Relaxed point defects in SiO2 (P3221)

Each is one defect in a periodic cell, named by the atoms that it adds and removes. Nearby atoms may have rearranged, and its site needn't be the most stable one. Unless it was free, the lattice is the bulk crystal's, which may come from another functional.

One interstitial Cu atom (CuO48Si24, charge +3, atomic moments summing to 1.9 μB), loosely relaxed in r2SCAN:
73
Lattice="-4.9241 -8.5289 0 -9.8483 0 0 0 0 -10.8389" pbc="T T T"
Si -8.539 -6.273 -10.826
Si -1.268 -2.196 -10.836
O -7.075 -5.986 -10.195
O -9.65 -1.752 -10.176
O -4.649 -1.771 -10.17
O -11.959 -5.93 -10.149
O -4.648 -6.781 -9.787
O -9.528 -6.765 -9.651
O -2.236 -2.608 -9.659
O -7.152 -2.492 -9.742
Si -10.972 -6.526 -8.982
Si -6.128 -6.483 -9.004
Si -8.556 -2.292 -9.007
Si -3.679 -2.28 -8.99
O -6.555 -7.942 -8.471
O -11.582 -7.91 -8.432
O -9.113 -3.674 -8.427
O -4.207 -3.653 -8.349
O -8.52 -1.128 -7.901
O -3.528 -1.145 -7.861
O -10.92 -5.45 -7.786
O -5.991 -5.433 -7.82
Si -7.498 -8.525 -7.26
Si -12.498 -8.514 -7.24
Si -9.992 -4.275 -7.193
Si -5.106 -4.252 -7.15
O -8.394 -7.319 -6.668
O -13.441 -7.354 -6.624
O -10.898 -3.099 -6.571
O -6.06 -3.11 -6.53
O -6.647 -0.593 -6.071
O -1.64 -0.585 -6.086
O -4.172 -4.862 -5.992
O -9.002 -4.847 -6.048
Si -8.487 -6.257 -5.45
Si -3.616 -6.264 -5.423
Si -6.104 -1.951 -5.395
Si -1.136 -1.965 -5.423
O -7.041 -6.055 -4.766
O -11.975 -6.042 -4.844
O -4.627 -1.694 -4.786
O -9.544 -1.707 -4.745
O -9.51 -6.808 -4.315
O -2.163 -2.47 -4.279
O -4.572 -6.797 -4.224
O -7.074 -2.405 -4.181
Si -10.974 -6.549 -3.691
Si -6.045 -6.558 -3.602
Si -3.63 -2.268 -3.649
Si -8.559 -2.225 -3.578
O -4.178 -3.661 -3.054
O -11.548 -7.91 -3.024
O -9.077 -3.624 -2.976
O -6.558 -7.947 -2.937
O -10.904 -5.472 -2.491
O -5.977 -5.462 -2.41
O -3.54 -1.206 -2.416
O -8.522 -1.116 -2.366
Si -5.087 -4.238 -1.858
Si -9.983 -4.326 -1.848
Si -7.466 -0.018 -1.839
Si -2.627 -0.03 -1.832
O -10.987 -3.242 -1.174
O -6.012 -3.102 -1.195
O -13.388 -7.411 -1.059
O -8.429 -7.439 -1.107
O -9.056 -4.913 -0.67
O -4.084 -4.796 -0.687
O -1.615 -0.705 -0.66
O -6.565 -0.59 -0.646
Cu -14.688 -8.401 -0.004
Si -13.367 -6.098 0
Si -6.084 -2.003 -0.016

One interstitial Cu atom (CuO48Si24, charge -1), loosely relaxed in r2SCAN:
73
Lattice="-4.9241 -8.5289 0 -9.8483 0 0 0 0 -10.8389" pbc="T T T"
Si -3.707 -6.411 -10.836
Si -8.47 -6.283 -10.751
Si -11.165 -2.285 -10.837
O -11.987 -6.126 -10.25
O -9.724 -1.927 -10.171
O -4.699 -1.723 -10.211
O -7.028 -5.994 -10.108
O -7.178 -2.46 -9.795
O -2.34 -2.731 -9.693
O -9.512 -6.757 -9.618
O -4.426 -6.086 -9.229
Si -11.028 -6.545 -9.061
Si -8.587 -2.295 -9.053
Si -3.744 -2.263 -9.028
Si -5.963 -6.377 -8.927
O -11.495 -7.932 -8.357
O -6.361 -7.887 -8.409
O -9.047 -3.678 -8.375
O -4.415 -3.46 -8.224
O -3.433 -1.056 -8.01
O -10.953 -5.416 -7.88
O -8.506 -1.15 -7.918
O -6.265 -5.366 -7.666
Si -7.398 -8.492 -7.33
Si -10.006 -4.295 -7.225
Si -7.558 -0.016 -7.247
Si -5.233 -4.267 -7.098
O -8.335 -7.318 -6.758
O -13.423 -7.426 -6.574
O -10.918 -3.128 -6.579
O -6.182 -3.207 -6.34
O -9.065 -4.892 -6.055
O -6.644 -0.654 -6.077
O -1.661 -0.628 -6.095
O -4.172 -4.91 -6.05
Si -8.479 -6.297 -5.525
Si -13.477 -6.295 -5.422
Si -11.001 -2.001 -5.423
Si -6.136 -1.975 -5.314
O -12.005 -6.069 -4.796
O -7.08 -6.076 -4.765
O -9.556 -1.755 -4.753
O -4.626 -1.773 -4.787
O -9.519 -6.947 -4.49
O -4.632 -6.814 -4.267
O -2.168 -2.484 -4.261
O -7.092 -2.353 -4.078
Si -10.918 -6.662 -3.745
Si -6.071 -6.552 -3.595
Si -3.636 -2.281 -3.616
Si -8.58 -2.127 -3.514
O -11.355 -8.104 -3.175
O -4.127 -3.661 -2.957
O -6.585 -7.94 -2.926
O -9.054 -3.5 -2.831
O -10.647 -5.552 -2.612
O -6.031 -5.392 -2.484
O -3.583 -1.138 -2.469
O -8.57 -0.924 -2.437
Si -12.382 -8.359 -1.921
Si -9.941 -4.373 -1.811
Si -5.068 -4.292 -1.778
Si -2.612 -0.052 -1.79
O -12.917 -6.898 -1.595
O -6.015 -3.088 -1.224
O -11.048 -3.393 -1.145
O -8.382 -7.443 -1.046
O -1.723 -0.854 -0.671
O -6.61 -0.56 -0.731
O -8.995 -4.931 -0.629
O -4.219 -4.905 -0.589
Si -6.131 -1.953 -0.088
Cu -4.856 -8.31 -0.016

One interstitial Cu atom (CuO48Si24, atomic moments summing to 0.6 μB), relaxed in r2SCAN:
73
Lattice="-4.9241 -8.5289 0 -9.8483 0 0 0 0 -10.8389" pbc="T T T"
Si -8.489 -6.284 -10.786
Si -3.643 -6.31 -10.837
O -11.972 -6.066 -10.248
O -9.68 -1.849 -10.169
O -4.686 -1.725 -10.192
O -7.032 -6.023 -10.144
O -7.16 -2.481 -9.761
O -2.295 -2.66 -9.692
O -9.514 -6.753 -9.634
O -4.486 -6.344 -9.344
Si -11.011 -6.533 -9.051
Si -8.574 -2.288 -9.032
Si -3.718 -2.27 -9.02
Si -6.04 -6.425 -8.924
O -11.525 -7.919 -8.394
O -6.459 -7.911 -8.405
O -9.071 -3.671 -8.389
O -4.331 -3.566 -8.312
O -10.954 -5.417 -7.871
O -8.494 -1.141 -7.902
O -3.489 -1.106 -7.929
O -6.2 -5.369 -7.706
Si -7.46 -8.515 -7.278
Si -12.476 -8.526 -7.241
Si -10.015 -4.283 -7.221
Si -5.186 -4.252 -7.128
O -8.372 -7.32 -6.706
O -13.417 -7.396 -6.585
O -10.938 -3.117 -6.593
O -6.124 -3.142 -6.442
O -9.07 -4.876 -6.052
O -6.619 -0.613 -6.073
O -1.677 -0.62 -6.064
O -4.165 -4.888 -6.044
Si -8.489 -6.271 -5.488
Si -13.47 -6.276 -5.421
Si -11.003 -2.004 -5.422
Si -6.107 -1.958 -5.351
O -11.998 -6.052 -4.795
O -7.07 -6.039 -4.764
O -9.542 -1.768 -4.78
O -4.609 -1.762 -4.788
O -9.507 -6.879 -4.398
O -4.619 -6.793 -4.259
O -2.152 -2.501 -4.249
O -7.074 -2.384 -4.133
Si -10.937 -6.619 -3.712
Si -6.067 -6.541 -3.6
Si -3.623 -2.285 -3.621
Si -8.566 -2.194 -3.564
O -11.399 -8.054 -3.132
O -4.135 -3.666 -2.972
O -6.585 -7.93 -2.94
O -9.059 -3.58 -2.914
O -10.771 -5.536 -2.527
O -3.568 -1.162 -2.452
O -6.011 -5.416 -2.446
O -8.545 -1.025 -2.437
Si -12.392 -8.449 -1.916
Si -9.953 -4.357 -1.821
Si -5.07 -4.275 -1.791
Si -2.618 -0.041 -1.81
O -13.107 -7.07 -1.488
O -11 -3.316 -1.151
O -6.01 -3.091 -1.206
O -8.412 -7.439 -1.081
O -1.688 -0.781 -0.672
O -6.626 -0.578 -0.696
O -8.999 -4.921 -0.647
O -4.182 -4.871 -0.595
Si -6.119 -1.97 -0.054
Cu -4.824 -8.319 -0.014
Si -11.126 -2.217 0

One interstitial Cu atom (CuO108Si54, charge +1), relaxed in r2SCAN:
163
Lattice="7.3862 -4.2644 -10.8389 0 8.5289 -10.8389 7.3862 4.2644 10.8389" pbc="T T T"
O 8.764 5.426 -17.425
O 5.69 3.644 -16.892
Si 6.223 2.26 -16.259
O 7.688 2.503 -15.63
O 7.694 6.052 -15.076
Si 8.688 2.001 -14.463
Si 11.155 6.261 -14.456
Si 6.229 6.274 -14.441
O 8.158 0.619 -13.822
O 5.715 4.883 -13.805
O 10.631 4.872 -13.828
O 8.756 3.116 -13.295
O 6.274 7.4 -13.265
O 11.218 7.374 -13.286
Si 7.214 0.007 -12.66
Si 4.783 4.218 -12.669
Si 9.691 4.266 -12.663
O 6.283 1.151 -12.009
O 3.809 5.342 -12.029
O 8.759 5.433 -12.044
O 8.143 -0.624 -11.496
O 5.7 3.642 -11.471
O 10.61 3.668 -11.474
O 3.26 7.846 -11.471
O 13.081 7.914 -11.479
O 8.111 7.906 -11.436
Si 3.698 6.412 -10.858
Si 8.691 6.513 -10.852
Si 8.66 -1.995 -10.843
Si 6.22 2.253 -10.829
Si 11.139 2.282 -10.841
Si 13.6 6.528 -10.843
O 7.68 2.496 -10.192
O 5.191 6.645 -10.155
O 10.135 6.767 -10.194
Cu 5.256 8.522 -9.905
O 7.678 -2.503 -9.669
O 5.218 1.756 -9.663
O 10.145 1.764 -9.676
O 7.692 5.948 -9.7
O 2.728 5.954 -9.676
O 12.602 6.026 -9.675
Si 6.215 -2.268 -9.023
Si 3.753 1.977 -9.026
Si 8.685 1.996 -9.028
Si 6.276 6.135 -8.989
Si 1.275 6.253 -9.025
Si 11.146 6.263 -9.029
O 8.16 0.612 -8.388
O 5.722 4.784 -8.36
O 10.619 4.878 -8.394
O 8.113 9.146 -8.428
O 13.083 9.138 -8.387
O 3.262 9.21 -8.391
O 6.289 -1.151 -7.859
O 8.752 3.114 -7.862
O 6.323 7.328 -7.887
O 1.401 7.407 -7.903
O 11.205 7.384 -7.866
O 3.806 3.085 -7.844
Si 7.221 0 -7.221
Si 4.743 4.216 -7.19
Si 9.684 4.265 -7.227
Si 2.309 8.549 -7.231
Si 7.235 8.514 -7.226
Si 12.145 8.526 -7.221
O 6.285 1.144 -6.576
O 11.234 1.183 -6.566
O 3.838 5.413 -6.603
O 8.736 5.418 -6.608
O 13.668 5.409 -6.586
O 6.275 9.651 -6.601
O 11.219 9.681 -6.582
O 8.163 -0.607 -6.055
O 3.261 7.919 -6.094
O 8.177 7.913 -6.07
O 3.241 -0.612 -6.038
O 0.768 3.641 -6.044
O 5.67 3.627 -6.012
O 10.611 3.673 -6.041
Si 3.768 -2 -5.411
Si 8.692 -1.984 -5.411
Si 6.224 2.243 -5.394
Si 1.301 2.258 -5.404
Si 11.152 2.297 -5.398
Si 3.769 6.534 -5.435
Si 8.694 6.521 -5.427
O 5.227 -1.757 -4.765
O 10.157 -1.756 -4.782
O 2.763 2.484 -4.757
O 7.688 2.489 -4.766
O 12.618 2.522 -4.773
O 10.158 6.742 -4.794
O 5.233 6.781 -4.808
O 2.764 6.038 -4.272
O 7.688 6.033 -4.263
O 12.62 6.002 -4.254
O 5.227 10.281 -4.262
O 5.232 1.741 -4.22
O 10.157 1.779 -4.234
O 10.157 10.279 -4.247
Si 3.768 1.989 -3.593
Si 8.693 2.001 -3.601
Si 13.609 2 -3.608
Si 11.154 6.226 -3.629
Si 6.225 6.279 -3.633
Si 8.693 10.509 -3.616
O 8.175 0.61 -2.955
O 13.079 0.616 -2.973
O 5.674 4.896 -3.012
O 10.614 4.85 -2.985
O 8.165 9.131 -2.972
O 3.262 0.605 -2.932
O 11.234 7.342 -2.462
O 6.285 7.382 -2.454
O 3.836 3.113 -2.427
O 8.736 3.107 -2.421
O 13.667 3.117 -2.443
O 8.765 11.627 -2.442
Si 2.309 -0.025 -1.796
Si 7.232 0.008 -1.8
Si 12.145 -0.001 -1.807
Si 4.743 4.307 -1.837
Si 9.685 4.258 -1.801
Si 7.221 8.525 -1.807
O 11.206 1.142 -1.164
O 3.807 5.441 -1.186
O 8.753 5.411 -1.168
O 6.29 9.676 -1.171
O 1.397 1.118 -1.128
O 6.318 1.192 -1.14
O 5.714 3.735 -0.663
O 10.617 3.645 -0.632
O 8.156 7.912 -0.638
Si 11.145 2.261 0.002
Si 6.273 2.383 -0.037
Si 8.684 6.528 0
O 12.603 2.496 0.647
O 2.73 2.566 0.643
O 5.217 6.768 0.635
O 10.144 6.759 0.647
O 7.676 11.027 0.643
O 7.691 2.57 0.669
O 5.192 1.876 1.134
O 10.135 1.756 1.165
O 7.68 6.027 1.164
Si 8.691 2.01 1.823
Si 3.697 2.114 1.83
Si 6.22 6.272 1.802
O 5.702 4.882 2.446
O 10.612 4.856 2.447
O 8.146 9.148 2.47
O 8.757 3.094 3.013
O 3.803 3.188 2.997
O 6.282 7.376 2.979
Si 4.782 4.307 3.64
Si 9.69 4.258 3.634
Si 7.213 8.518 3.632
O 8.755 5.409 4.264
O 5.712 3.638 4.776
Si 6.228 2.249 5.414
O 7.693 2.471 6.048
O 7.687 6.019 6.601

One interstitial Cu atom (CuO108Si54, charge +2, atomic moments summing to 1 μB), relaxed in r2SCAN:
163
Lattice="7.3862 -4.2644 -10.8389 0 8.5289 -10.8389 7.3862 4.2644 10.8389" pbc="T T T"
O 8.832 5.453 -17.48
O 5.708 3.672 -16.904
Si 6.226 2.282 -16.273
O 7.68 2.534 -15.618
O 7.714 6.033 -15.117
Si 8.683 2.009 -14.465
Si 6.251 6.242 -14.472
Si 11.168 6.257 -14.453
O 8.161 0.614 -13.847
O 5.737 4.846 -13.847
O 10.64 4.861 -13.839
O 8.768 3.099 -13.276
O 6.301 7.336 -13.257
O 11.22 7.364 -13.275
Si 7.231 0.006 -12.673
Si 4.802 4.191 -12.71
Si 9.721 4.242 -12.662
O 3.826 5.339 -12.092
O 6.303 1.155 -12.025
O 8.785 5.397 -12.025
O 8.178 -0.608 -11.512
O 5.709 3.649 -11.489
O 10.655 3.648 -11.485
O 13.088 7.905 -11.466
O 3.341 7.875 -11.432
O 8.17 7.868 -11.437
Si 3.69 6.372 -10.907
Si 8.679 -1.966 -10.832
Si 6.247 2.258 -10.849
Si 8.75 6.481 -10.843
O 7.707 2.504 -10.21
O 5.204 6.672 -10.221
O 10.181 6.733 -10.176
Cu 5.172 8.532 -9.942
O 7.703 -2.485 -9.662
O 5.248 1.775 -9.675
O 10.168 1.754 -9.674
O 2.749 5.924 -9.706
O 7.717 5.965 -9.686
O 12.643 6.013 -9.651
Si 6.229 -2.253 -9.033
Si 3.784 2 -9.04
Si 8.703 1.991 -9.042
Si 1.294 6.234 -9.038
Si 6.293 6.177 -9.024
Si 11.187 6.244 -9.001
O 8.169 0.609 -8.406
O 10.657 4.865 -8.358
O 3.342 9.186 -8.439
O 8.174 9.192 -8.434
O 13.089 9.154 -8.404
O 5.744 4.889 -8.3
O 6.22 7.574 -8.144
O 6.295 -1.141 -7.862
O 3.844 3.129 -7.879
O 8.771 3.102 -7.871
O 1.463 7.405 -7.937
O 11.223 7.387 -7.86
Si 2.358 8.546 -7.253
Si 7.228 8.593 -7.276
Si 7.233 0.008 -7.231
Si 4.747 4.246 -7.173
Si 9.694 4.246 -7.216
Si 12.156 8.544 -7.232
O 6.301 1.156 -6.583
O 3.827 5.428 -6.592
O 8.719 5.391 -6.624
O 13.693 5.433 -6.601
O 6.302 9.728 -6.617
O 11.22 9.698 -6.597
O 11.23 1.2 -6.545
O 8.067 7.835 -6.152
O 8.178 -0.604 -6.067
O 3.309 7.939 -6.11
O 3.253 -0.594 -6.033
O 5.671 3.639 -6.007
O 0.773 3.653 -6.024
O 10.586 3.667 -5.999
Si 8.67 6.501 -5.455
Si 3.781 -1.99 -5.419
Si 8.72 -1.982 -5.438
Si 1.296 2.257 -5.407
Si 6.232 2.253 -5.401
Si 11.131 2.294 -5.357
Si 3.777 6.551 -5.425
O 5.243 -1.757 -4.773
O 10.174 -1.755 -4.784
O 2.763 2.461 -4.761
O 7.69 2.506 -4.768
O 5.247 6.788 -4.811
O 10.129 6.779 -4.832
O 12.597 2.519 -4.735
O 7.691 6.025 -4.265
O 12.597 6.011 -4.299
O 2.762 6.068 -4.273
O 5.243 10.289 -4.26
O 5.247 1.744 -4.221
O 10.13 1.754 -4.2
O 10.174 10.287 -4.249
Si 11.132 6.238 -3.676
Si 3.777 1.982 -3.607
Si 8.67 2.032 -3.578
Si 13.613 1.984 -3.599
Si 6.233 6.28 -3.632
Si 8.72 10.514 -3.595
O 13.097 0.594 -2.967
O 5.673 4.892 -3.026
O 10.587 4.864 -3.035
O 8.18 9.136 -2.965
O 3.311 0.593 -2.92
O 8.07 0.698 -2.878
O 11.231 7.332 -2.489
O 3.826 3.106 -2.442
O 8.718 3.143 -2.41
O 13.693 3.099 -2.433
O 6.302 7.377 -2.45
O 8.832 11.61 -2.393
Si 4.747 4.288 -1.86
Si 7.228 -0.061 -1.757
Si 2.358 -0.014 -1.779
Si 12.157 -0.013 -1.801
Si 9.695 4.286 -1.817
Si 7.233 8.524 -1.801
O 11.225 1.145 -1.173
O 3.844 5.406 -1.156
O 8.772 5.432 -1.163
O 6.297 9.674 -1.17
O 1.464 1.127 -1.094
O 6.219 0.96 -0.891
O 5.742 3.644 -0.731
O 10.656 3.666 -0.674
O 8.167 7.923 -0.625
Si 11.188 2.287 -0.032
Si 6.293 2.357 -0.01
Si 3.784 6.533 0.007
Si 8.703 6.54 0.009
Si 6.23 10.784 0.002
O 12.643 2.518 0.618
O 5.247 6.756 0.644
O 10.168 6.777 0.641
O 7.703 11.017 0.632
O 2.748 2.608 0.675
O 7.717 2.565 0.652
O 10.181 1.798 1.142
O 5.203 1.861 1.186
O 7.707 6.026 1.177
Si 8.751 2.05 1.81
Si 6.248 6.273 1.816
Si 3.689 2.16 1.874
O 5.711 4.883 2.457
O 10.657 4.884 2.453
O 8.182 9.139 2.481
O 8.785 3.136 2.99
O 6.304 7.378 2.991
O 3.826 3.193 3.059
Si 9.721 4.29 3.628
Si 7.232 8.525 3.64
Si 4.802 4.341 3.678
O 8.768 5.433 4.241
O 5.735 3.686 4.816
Si 6.251 2.29 5.439
O 7.714 2.498 6.084
O 7.681 5.995 6.585
